Relaxed surfaces of GeNiCu2 (Pmmn)

Miller indices refer to the conventional cell with roughly a = 5.1 Å, b = 4.2 Å, c = 4.5 Å. A slab's termination, or an adsorbate's site, needn't be the most stable one. Unless it was free, the lattice is the bulk crystal's, which may come from another functional.

A (201) slab with S added as an adsorbate (32 Cu, 16 Ge, 16 Ni and 1 S atoms), relaxed in RPBE with the first 32 atoms held:
65
Lattice="8.3867 0 0 0 10.7743 0 0 0 21.5885" pbc="T T F"
Ge 2.097 0.394 5.909
Ge 6.29 0.394 5.909
Cu 2.097 2.963 5.92
Cu 6.29 2.963 5.92
Cu 2.097 8.362 6.025
Cu 6.29 8.362 6.025
Ni 2.097 5.701 6.187
Ni 6.29 5.701 6.187
Ge 0 6.967 6.295
Ge 4.193 6.967 6.295
Cu 0 4.253 6.386
Cu 4.193 4.253 6.386
Cu 0 9.74 6.379
Cu 4.193 9.74 6.379
Ni 0 1.525 6.586
Ni 4.193 1.525 6.586
Ge 2.097 4.369 8.11
Ge 6.29 4.369 8.11
Ni 2.097 9.902 8.114
Ni 6.29 9.902 8.114
Cu 2.097 1.726 8.218
Cu 6.29 1.726 8.218
Cu 2.097 7.166 8.235
Cu 6.29 7.166 8.235
Cu 0 8.423 8.618
Cu 4.193 8.423 8.618
Cu 0 3.071 8.73
Cu 4.193 3.071 8.73
Ni 0 5.691 8.664
Ni 4.193 5.691 8.664
Ge 0 0.307 8.763
Ge 4.193 0.307 8.763
Ge 2.076 8.56 10.33
Ge 6.287 8.573 10.31
Cu 2.081 0.44 10.423
Cu 6.303 0.468 10.442
Cu 2.065 5.808 10.39
Cu 6.291 5.821 10.362
Ni 2.111 3.198 10.471
Ni 6.293 3.199 10.455
Cu 4.194 1.691 10.831
Cu 0.002 1.741 10.902
Cu 8.366 7.131 10.943
Cu 4.172 7.169 10.859
Ni 8.368 9.757 10.941
Ge 0.001 4.481 10.987
Ge 4.177 4.539 10.961
Ni 4.191 9.762 10.96
Ni 2.077 7.409 12.507
Ni 6.246 7.418 12.494
Ge 2.078 1.84 12.696
Cu 6.291 4.671 12.679
Cu 2.091 9.94 12.682
Cu 6.246 9.954 12.676
Ge 6.254 1.884 12.788
Ni 4.181 3.168 12.829
Cu 2.054 4.651 12.785
Ni 8.33 3.113 13.03
Cu 4.173 0.523 13.08
Cu 8.357 0.481 13.083
Cu 4.184 5.941 13.132
Ge 4.163 8.522 13.18
Ge 8.352 8.604 13.172
Cu 8.293 6.142 13.374
S 0.647 4.474 14.588

A (201) slab with S added as an adsorbate (32 Cu, 16 Ge, 16 Ni and 1 S atoms), relaxed in RPBE with the first 32 atoms held:
65
Lattice="8.3867 0 0 0 10.7743 0 0 0 21.5885" pbc="T T F"
Ge 2.097 0.394 5.909
Ge 6.29 0.394 5.909
Cu 2.097 2.963 5.92
Cu 6.29 2.963 5.92
Cu 2.097 8.362 6.025
Cu 6.29 8.362 6.025
Ni 2.097 5.701 6.187
Ni 6.29 5.701 6.187
Ge 0 6.967 6.295
Ge 4.193 6.967 6.295
Cu 0 4.253 6.386
Cu 4.193 4.253 6.386
Cu 0 9.74 6.379
Cu 4.193 9.74 6.379
Ni 0 1.525 6.586
Ni 4.193 1.525 6.586
Ge 2.097 4.369 8.11
Ge 6.29 4.369 8.11
Ni 2.097 9.902 8.114
Ni 6.29 9.902 8.114
Cu 2.097 1.726 8.218
Cu 6.29 1.726 8.218
Cu 2.097 7.166 8.235
Cu 6.29 7.166 8.235
Cu 0 8.423 8.618
Cu 4.193 8.423 8.618
Cu 0 3.071 8.73
Cu 4.193 3.071 8.73
Ni 0 5.691 8.664
Ni 4.193 5.691 8.664
Ge 0 0.307 8.763
Ge 4.193 0.307 8.763
Cu 6.29 5.842 10.339
Ge 2.097 8.541 10.348
Ge 6.29 8.56 10.338
Cu 2.097 0.467 10.435
Cu 6.29 0.473 10.445
Ni 6.29 3.209 10.401
Cu 2.097 5.825 10.387
Ni 2.097 3.22 10.466
Cu 4.195 1.714 10.844
Cu 8.385 1.714 10.844
Cu 4.199 7.155 10.93
Cu 8.381 7.155 10.93
Ni 0.003 9.764 10.937
Ni 4.19 9.764 10.937
Ge 4.218 4.523 10.973
Ge 8.362 4.523 10.973
Ni 6.29 7.328 12.563
Ni 2.097 7.438 12.637
Cu 2.097 4.45 12.698
Cu 6.29 4.678 12.666
Cu 2.097 9.96 12.657
Cu 6.29 9.957 12.651
Ge 2.097 1.854 12.776
Ge 6.29 1.885 12.8
Ni 4.242 3.128 12.876
Ni 8.338 3.128 12.876
Cu 4.196 0.512 13.071
Cu 8.384 0.512 13.071
Ge 4.252 8.571 13.168
Ge 8.328 8.571 13.168
Cu 0.02 5.914 13.284
Cu 4.174 5.914 13.284
S 2.097 5.954 14.357

A (201) slab (32 Cu, 16 Ge and 16 Ni atoms), relaxed in RPBE with the first 32 atoms held:
64
Lattice="8.3867 0 0 0 10.7743 0 0 0 21.5885" pbc="T T F"
Ge 2.097 0.394 5.909
Ge 6.29 0.394 5.909
Cu 2.097 2.963 5.92
Cu 6.29 2.963 5.92
Cu 2.097 8.362 6.025
Cu 6.29 8.362 6.025
Ni 2.097 5.701 6.187
Ni 6.29 5.701 6.187
Ge 0 6.967 6.295
Ge 4.193 6.967 6.295
Cu 0 4.253 6.386
Cu 4.193 4.253 6.386
Cu 0 9.74 6.379
Cu 4.193 9.74 6.379
Ni 0 1.525 6.586
Ni 4.193 1.525 6.586
Ge 2.097 4.369 8.11
Ge 6.29 4.369 8.11
Ni 2.097 9.902 8.114
Ni 6.29 9.902 8.114
Cu 2.097 1.726 8.218
Cu 6.29 1.726 8.218
Cu 2.097 7.166 8.235
Cu 6.29 7.166 8.235
Cu 0 8.423 8.618
Cu 4.193 8.423 8.618
Cu 0 3.071 8.73
Cu 4.193 3.071 8.73
Ni 0 5.691 8.664
Ni 4.193 5.691 8.664
Ge 0 0.307 8.763
Ge 4.193 0.307 8.763
Ge 2.096 8.573 10.33
Ge 6.291 8.572 10.329
Ni 2.099 3.195 10.421
Ni 6.29 3.194 10.423
Cu 2.092 5.814 10.355
Cu 6.292 5.814 10.354
Cu 2.098 0.459 10.465
Cu 6.294 0.461 10.467
Cu 0.003 1.719 10.86
Cu 4.195 1.714 10.857
Cu 4.192 7.154 10.87
Cu 8.386 7.156 10.877
Ge 0 4.515 10.984
Ge 4.193 4.515 10.982
Ni 0 9.75 10.977
Ni 4.195 9.748 10.982
Ni 2.098 7.361 12.506
Ni 6.285 7.36 12.506
Cu 2.093 4.628 12.7
Cu 6.292 4.63 12.697
Cu 2.097 9.926 12.703
Cu 6.29 9.923 12.701
Ge 2.099 1.915 12.806
Ge 6.293 1.925 12.808
Ni 0.002 3.181 12.906
Ni 4.194 3.178 12.899
Cu 4.196 0.522 13.075
Cu 8.385 0.517 13.073
Cu 4.191 5.922 13.175
Cu 8.384 5.925 13.188
Ge 4.192 8.495 13.186
Ge 8.386 8.489 13.184
